Relaxed structures from a DFT study of these cases:
- Mo(CO)6 adsorbed on a full inhibitor layer of butylphosphonic acid (bound by BuPO3H2 → PC4H10O3* + ½ H2; 5.9 per nm²) on bare Mo(110)
- the reaction [C4H10O3P]* + Mo(CO)6 → [C4H10O3P]Mo(CO)5* + CO at a full inhibitor layer of butylphosphonic acid (bound by BuPO3H2 → PC4H10O3* + ½ H2; 5.9 per nm²) on bare Mo(110)
- the reaction Mo(CO)6 → Mo(CO)5* + CO* at a full inhibitor layer of butylphosphonic acid (bound by BuPO3H2 → PC4H10O3* + ½ H2; 5.9 per nm²) on bare Mo(110)
- Mo(CO)6 adsorbed on a full inhibitor layer of butylphosphonic acid (bound by BuPO3H2 → PC4H10O3* + ½ H2; 5.9 per nm²), less one molecule per cell, on bare Mo(110)
- the reaction [C4H10O3P]* + Mo(CO)6 → [C4H10O3P]Mo(CO)5* + CO at a full inhibitor layer of butylphosphonic acid (bound by BuPO3H2 → PC4H10O3* + ½ H2; 5.9 per nm²), less one molecule per cell, on bare Mo(110)
- the reaction Mo(CO)6 → Mo(CO)5* + CO* at a full inhibitor layer of butylphosphonic acid (bound by BuPO3H2 → PC4H10O3* + ½ H2; 5.9 per nm²), less one molecule per cell, on bare Mo(110)

They can include metastable forms and reference structures, such as a clean host or a free molecule. Learned potentials proposed many of the starting structures, and made any amorphous part.

A slab (C38H80Mo89O30P8), relaxed in r2SCAN+rVV10 with the first 44 atoms held:
245
Lattice="12.9631 0 0 -6.1003 11.8623 0 0 0 32.5" pbc="T T F"
Mo 6.482 0 6
Mo 9.15 0.539 6
Mo 11.819 1.078 6
Mo 1.525 1.618 6
Mo 4.194 2.157 6
Mo 6.863 2.696 6
Mo 9.532 3.235 6
Mo -0.762 3.774 6
Mo 1.906 4.314 6
Mo 4.575 4.853 6
Mo 7.244 5.392 6
Mo -3.05 5.931 6
Mo -0.381 6.47 6
Mo 2.288 7.01 6
Mo 4.957 7.549 6
Mo 7.625 8.088 6
Mo -2.669 8.627 6
Mo 0 9.166 6
Mo 2.669 9.706 6
Mo 5.338 10.245 6
Mo -4.957 10.784 6
Mo -2.288 11.323 6
Mo 0 0 8.223
Mo 2.669 0.539 8.223
Mo 5.338 1.078 8.223
Mo 8.007 1.618 8.223
Mo 10.676 2.157 8.223
Mo 0.381 2.696 8.223
Mo 3.05 3.235 8.223
Mo 5.719 3.774 8.223
Mo 8.388 4.314 8.223
Mo -1.906 4.853 8.223
Mo 0.763 5.392 8.223
Mo 3.431 5.931 8.223
Mo 6.1 6.47 8.223
Mo 8.769 7.01 8.223
Mo -1.525 7.549 8.223
Mo 1.144 8.088 8.223
Mo 3.813 8.627 8.223
Mo 6.482 9.166 8.223
Mo -3.813 9.706 8.223
Mo -1.144 10.245 8.223
Mo 1.525 10.784 8.223
Mo 4.194 11.323 8.223
Mo -0.759 3.766 10.448
Mo 4.563 4.859 10.424
Mo 7.239 5.38 10.436
Mo 2.287 7.013 10.441
Mo 4.947 7.549 10.449
Mo 7.633 8.094 10.435
Mo 6.477 0.005 10.466
Mo 9.166 0.534 10.462
Mo 11.814 1.077 10.469
Mo 1.524 1.608 10.453
Mo 4.194 2.142 10.454
Mo 6.876 2.702 10.465
Mo 9.533 3.235 10.464
Mo 1.895 4.311 10.467
Mo 9.916 5.915 10.464
Mo -0.382 6.486 10.47
Mo -2.659 8.625 10.454
Mo -0.003 9.172 10.505
Mo 2.663 9.718 10.466
Mo 5.343 10.244 10.451
Mo -4.954 10.794 10.453
Mo -2.281 11.319 10.459
Mo 5.733 3.823 12.517
Mo 8.783 6.975 12.491
Mo 2.72 0.59 12.602
Mo 5.273 1.11 12.644
Mo 8.025 1.642 12.56
Mo 0.413 2.654 12.632
Mo 2.98 3.283 12.579
Mo -1.911 4.868 12.583
Mo 0.73 5.426 12.609
Mo 3.489 5.902 12.593
Mo 6.015 6.448 12.574
Mo 1.186 8.106 12.644
Mo 3.782 8.598 12.623
Mo 6.561 9.111 12.553
Mo -3.854 9.709 12.611
Mo -1.102 10.258 12.614
Mo 4.238 11.293 12.646
Mo 6.871 11.785 12.635
Mo 10.718 2.186 12.659
Mo 8.354 4.316 12.739
Mo -1.604 7.542 12.744
Mo 1.507 10.872 12.686
O 5.465 2.594 14.381
O 6.419 7.798 14.354
O 3.255 4.691 14.482
O 8.444 5.802 14.494
O -1.363 8.872 14.473
O 7.991 2.753 14.555
O -2.023 6.065 14.589
O 0.507 2.361 14.81
O 0.845 5.368 14.85
O 1.094 8.426 14.765
O 4.001 8.365 14.846
O -3.846 9.917 14.788
O 4.253 11.205 14.761
O 2.457 0.604 14.925
H 1.803 1.373 14.947
O 10.917 2.296 14.864
O 1.747 11.346 14.853
O 7.054 11.447 14.95
P 6.66 2.873 15.311
H 7.026 4.986 15.359
P 9.639 6.187 15.396
P 5.399 8.204 15.437
H -3.585 8.417 15.414
P -4.48 11.159 15.383
P 2.226 5.224 15.492
H 2.961 7.315 15.496
P -0.187 8.837 15.47
P -0.763 2.557 15.647
H -0.212 4.645 15.602
H 6.077 10.297 15.557
H 0.592 10.807 15.589
H 9.795 1.614 15.716
P 3.057 11.442 15.654
O 6.575 4.322 15.933
O -3.546 7.612 16.002
O 2.683 6.579 16.115
O 5.894 9.504 16.139
O -0.095 10.264 16.113
O -0.742 4.013 16.205
H 6.542 0.798 16.341
O 9.288 0.992 16.325
H 5.104 6.077 16.407
H 9.433 4.153 16.565
H -0.826 6.828 16.556
C 6.491 1.814 16.732
H 1.83 3.222 16.72
H 2.605 9.395 16.736
H 4.337 2.009 16.834
C 5.504 7.024 16.768
H 11.921 0.544 16.851
C 9.678 5.175 16.877
H 6.581 6.885 16.907
C -0.405 7.774 16.898
C 2.243 4.202 16.969
C -0.723 1.549 17.134
C 3 10.355 17.081
H 3.306 4.05 17.181
H -2.237 5.139 17.174
H 0.631 7.552 17.183
H -3.102 10.828 17.199
C -4.16 11.119 17.156
H 0.331 1.481 17.421
H 7.361 1.954 17.375
H 4.043 10.185 17.363
H 1.904 0.29 17.51
C 5.193 1.997 17.517
H 8.017 9.184 17.696
H 0.498 5.028 17.941
H 7.774 5.527 17.863
H 3.819 7.717 17.938
H -2.211 8.48 17.862
H 10.393 2.223 18.032
H 5.212 2.963 18.035
H 6.919 10.507 18.01
H 1.172 11.052 17.997
H -1.29 11.802 17.988
C 8.841 5.613 18.08
C 4.859 7.425 18.094
C -1.152 8.346 18.101
C -4.993 10.216 18.059
C 1.542 4.818 18.184
C 11.435 2.069 18.322
H 9.044 6.665 18.306
H -0.75 9.335 18.347
C 2.212 10.88 18.28
H 2.01 5.779 18.42
C 5.027 0.866 18.529
H 5.379 8.296 18.506
H -1.138 3.043 18.634
H 2.619 11.846 18.597
H 4.371 5.418 18.672
H 5.982 0.698 19.032
H -1.363 6.427 19.04
H 2.987 1.334 19.109
H 1.212 2.921 19.14
H 8.895 3.715 19.082
C 4.906 6.276 19.095
H 1.849 8.935 19.119
H 11.125 0.112 19.15
H 5.944 5.952 19.22
C 9.179 4.749 19.293
C -1 7.425 19.307
C 1.598 3.913 19.408
H 10.267 4.737 19.427
C 2.248 9.903 19.449
C 11.488 1.091 19.49
H 0.067 7.303 19.526
C -4.527 10.272 19.508
C 3.959 1.146 19.57
H -3.466 10.004 19.562
H 2.642 3.762 19.702
H 3.289 9.716 19.74
H -0.429 0.939 19.788
H -4.598 11.302 19.875
H 7.637 8.323 20.031
H 4.21 2.036 20.153
O 7.057 2.475 20.239
H 3.84 0.311 20.263
H -0.243 4.612 20.317
H 3.269 6.965 20.339
H 9.619 1.67 20.415
C 4.31 6.645 20.445
H -2.798 7.999 20.369
C 7.612 9.354 20.399
H 6.565 9.669 20.416
H 0.408 10.576 20.373
H 7.437 5.187 20.524
C -1.724 7.92 20.548
C 0.807 4.462 20.586
C 8.527 5.211 20.588
C 1.454 10.407 20.645
C 10.671 1.554 20.688
H 8.823 6.231 20.839
H -1.367 8.909 20.848
H 1.204 5.428 20.911
H 4.862 7.468 20.906
H 1.859 11.357 21.007
H 11.025 2.523 21.053
H 4.327 5.801 21.139
C 6.749 2.37 21.337
H 0.843 3.786 21.441
H 8.823 4.57 21.421
H -1.578 7.244 21.393
H 7.977 9.35 21.428
H 10.729 0.844 21.514
H 1.47 9.698 21.475
O 3.38 3.507 22.642
O -1.173 11.169 22.71
C 5.399 0.329 22.912
C 4.392 3.031 22.884
Mo 6.209 2.176 23.298
C 8.033 1.302 23.677
C 6.975 4.041 23.706
O 9.044 0.808 23.875
O 7.382 5.083 23.939
C 5.684 1.971 25.28
O 5.393 1.858 26.378

A slab (C32H80Mo88O24P8), relaxed in r2SCAN+rVV10 with the first 44 atoms held:
232
Lattice="12.9631 0 0 -6.1003 11.8623 0 0 0 30" pbc="T T F"
Mo 6.482 0 6
Mo 9.15 0.539 6
Mo 11.819 1.078 6
Mo 1.525 1.618 6
Mo 4.194 2.157 6
Mo 6.863 2.696 6
Mo 9.532 3.235 6
Mo -0.762 3.774 6
Mo 1.906 4.314 6
Mo 4.575 4.853 6
Mo 7.244 5.392 6
Mo -3.05 5.931 6
Mo -0.381 6.47 6
Mo 2.288 7.01 6
Mo 4.957 7.549 6
Mo 7.625 8.088 6
Mo -2.669 8.627 6
Mo 0 9.166 6
Mo 2.669 9.706 6
Mo 5.338 10.245 6
Mo -4.957 10.784 6
Mo -2.288 11.323 6
Mo 0 0 8.223
Mo 2.669 0.539 8.223
Mo 5.338 1.078 8.223
Mo 8.007 1.618 8.223
Mo 10.676 2.157 8.223
Mo 0.381 2.696 8.223
Mo 3.05 3.235 8.223
Mo 5.719 3.774 8.223
Mo 8.388 4.314 8.223
Mo -1.906 4.853 8.223
Mo 0.763 5.392 8.223
Mo 3.431 5.931 8.223
Mo 6.1 6.47 8.223
Mo 8.769 7.01 8.223
Mo -1.525 7.549 8.223
Mo 1.144 8.088 8.223
Mo 3.813 8.627 8.223
Mo 6.482 9.166 8.223
Mo -3.813 9.706 8.223
Mo -1.144 10.245 8.223
Mo 1.525 10.784 8.223
Mo 4.194 11.323 8.223
Mo -0.758 3.766 10.448
Mo 4.563 4.859 10.424
Mo 7.239 5.38 10.436
Mo 2.287 7.014 10.443
Mo 4.948 7.55 10.45
Mo 7.634 8.095 10.435
Mo 6.478 0.002 10.466
Mo 9.166 0.535 10.463
Mo 11.814 1.077 10.47
Mo 1.523 1.607 10.451
Mo 4.193 2.14 10.45
Mo 6.875 2.701 10.465
Mo 9.533 3.234 10.464
Mo 1.894 4.311 10.466
Mo 9.917 5.914 10.464
Mo -0.382 6.486 10.471
Mo -2.66 8.624 10.456
Mo -0.002 9.171 10.506
Mo 2.664 9.718 10.468
Mo 5.344 10.245 10.452
Mo -4.954 10.793 10.455
Mo -2.281 11.317 10.458
Mo 5.729 3.818 12.513
Mo 8.784 6.976 12.49
Mo 2.719 0.587 12.596
Mo 5.272 1.107 12.641
Mo 8.023 1.644 12.561
Mo 0.413 2.655 12.629
Mo 2.979 3.284 12.573
Mo -1.911 4.867 12.584
Mo 0.73 5.428 12.609
Mo 3.492 5.904 12.589
Mo 6.015 6.451 12.575
Mo 1.188 8.107 12.646
Mo 3.785 8.602 12.627
Mo 6.563 9.112 12.556
Mo -3.853 9.71 12.617
Mo -1.103 10.255 12.616
Mo 4.238 11.294 12.648
Mo 6.874 11.786 12.638
Mo 10.719 2.186 12.661
Mo 8.351 4.316 12.734
Mo -1.605 7.542 12.746
Mo 1.504 10.875 12.689
O 5.446 2.563 14.384
O 6.424 7.803 14.364
O 3.262 4.686 14.469
O 8.429 5.796 14.48
O -1.361 8.865 14.483
O 7.974 2.759 14.562
O -2.034 6.047 14.599
O 0.518 2.37 14.809
O 1.1 8.427 14.772
O -3.825 9.924 14.803
O 4.246 11.213 14.76
O 2.481 0.622 14.913
H 1.821 1.387 14.934
O 10.927 2.302 14.874
O 0.854 5.365 14.856
O 4.01 8.381 14.856
O 1.734 11.359 14.865
O -5.88 11.459 14.976
P 6.637 2.878 15.303
H 6.963 4.997 15.312
P 9.622 6.16 15.392
P 5.411 8.229 15.444
H -3.59 8.382 15.435
P -4.443 11.175 15.389
P 2.241 5.223 15.483
H 2.984 7.315 15.49
P -0.185 8.825 15.478
H -0.2 4.643 15.618
H 6.134 10.318 15.557
H 0.579 10.8 15.615
H 9.81 1.613 15.724
P -0.748 2.558 15.651
P 3.051 11.449 15.655
O 6.516 4.339 15.893
O -3.568 7.577 16.02
O 2.704 6.575 16.106
O 5.912 9.53 16.139
O -0.096 10.245 16.142
O -0.727 4.011 16.224
O 9.296 0.996 16.333
H 6.528 0.826 16.389
H 9.467 4.089 16.474
H 5.124 6.113 16.46
H -0.8 6.789 16.51
H 1.873 3.212 16.703
H 2.599 9.398 16.718
H 11.939 0.536 16.836
C 6.516 1.853 16.755
C 9.641 5.106 16.845
C 5.511 7.074 16.8
C -0.405 7.735 16.886
H 4.373 1.953 17.042
C 2.277 4.195 16.955
H 6.588 6.952 16.958
C -0.699 1.536 17.128
C 2.993 10.354 17.075
H 3.345 4.056 17.157
H -2.291 5.11 17.198
H 0.629 7.526 17.186
H -3.029 10.87 17.191
C -4.089 11.156 17.159
H 7.433 1.991 17.33
H 0.356 1.459 17.407
H 4.035 10.183 17.357
H 1.973 0.329 17.511
C 5.287 2.071 17.635
H 7.662 5.341 17.708
H 8.089 9.221 17.7
H -2.245 8.388 17.821
H 0.53 4.987 17.948
H 3.786 7.735 17.923
H 10.427 2.209 18.029
H 5.289 3.093 18.033
C 8.706 5.437 18.01
H 6.995 10.544 18.02
H 1.17 11.081 17.979
C 4.839 7.505 18.101
C -1.194 8.252 18.088
C -4.917 10.252 18.065
C 1.58 4.796 18.178
C 11.464 2.044 18.323
H 8.861 6.474 18.328
C 2.197 10.865 18.274
H 5.2 0.058 18.365
H 2.035 5.764 18.413
H -0.807 9.231 18.389
H 5.31 8.422 18.472
H 2.63 11.806 18.632
H -1.104 3.011 18.651
C 5.295 1.066 18.785
H 8.858 3.46 18.827
H 4.497 5.494 18.763
H -1.378 6.278 18.916
H 1.781 8.896 19.022
H 11.133 0.078 19.117
H 1.299 2.888 19.13
C 8.976 4.491 19.178
C 4.94 6.416 19.16
H 6.276 1.098 19.274
H 5.995 6.193 19.339
C -1.076 7.276 19.255
H 3.218 1.303 19.364
C 1.671 3.886 19.396
C 2.177 9.845 19.406
C 11.5 1.048 19.476
H 10.027 4.584 19.479
H -0.02 7.186 19.536
C -4.445 10.303 19.512
H -3.395 9.995 19.566
H 2.724 3.754 19.667
H 3.204 9.634 19.726
H -0.422 0.883 19.782
C 4.209 1.302 19.821
H -4.476 11.339 19.87
H 7.639 8.393 20.047
H 7.035 4.48 20.148
H -2.966 7.699 20.228
H 4.344 2.266 20.318
H 3.204 7.018 20.311
H 0.309 10.485 20.299
H 9.623 1.625 20.392
H -0.167 4.529 20.351
C 8.076 4.712 20.385
C 7.662 9.424 20.413
H 6.629 9.784 20.435
C 4.262 6.793 20.469
C -1.901 7.668 20.471
H 4.219 0.526 20.59
C 0.894 4.417 20.592
C 1.345 10.304 20.595
C 10.673 1.501 20.671
H 8.118 5.749 20.729
H -1.616 8.658 20.839
H 1.265 5.398 20.898
H 4.724 7.683 20.906
H 1.736 11.237 21.01
H 11.028 2.462 21.052
H 8.375 4.073 21.219
H 4.328 5.988 21.204
H -1.767 6.957 21.289
H 8.033 9.407 21.44
H 1.34 9.56 21.395
H 10.718 0.778 21.488
H 0.974 3.747 21.45
